Relaxed crystal structures

Cu2InAlO4 (P-3m1), relaxed in HSE06:
{"group": "P-3m1", "cell": {"a": 3.078, "c": 11.531}, "sites": [["Cu", "2d", "1/3", "2/3", 0.2613], ["In", "1a", 0, 0, 0], ["Al", "1b", 0, 0, 0.5], ["O", "2d", "1/3", "2/3", 0.1011], ["O", "2d", "1/3", "2/3", 0.4218]]}

Au2InGaO4 (P-3m1), relaxed in HSE06:
{"group": "P-3m1", "cell": {"a": 3.163, "c": 12.329}, "sites": [["Au", "2d", "1/3", "2/3", 0.2573], ["In", "1a", 0, 0, 0], ["Ga", "1b", 0, 0, 0.5], ["O", "2d", "1/3", "2/3", 0.0905], ["O", "2d", "1/3", "2/3", 0.4245]]}

Ag2ScAlO4 (P-3m1), relaxed in HSE06:
{"group": "P-3m1", "cell": {"a": 3.051, "c": 12.344}, "sites": [["Ag", "2d", "1/3", "2/3", 0.2563], ["Sc", "1a", 0, 0, 0], ["Al", "1b", 0, 0, 0.5], ["O", "2d", "1/3", "2/3", 0.0878], ["O", "2d", "1/3", "2/3", 0.4262]]}
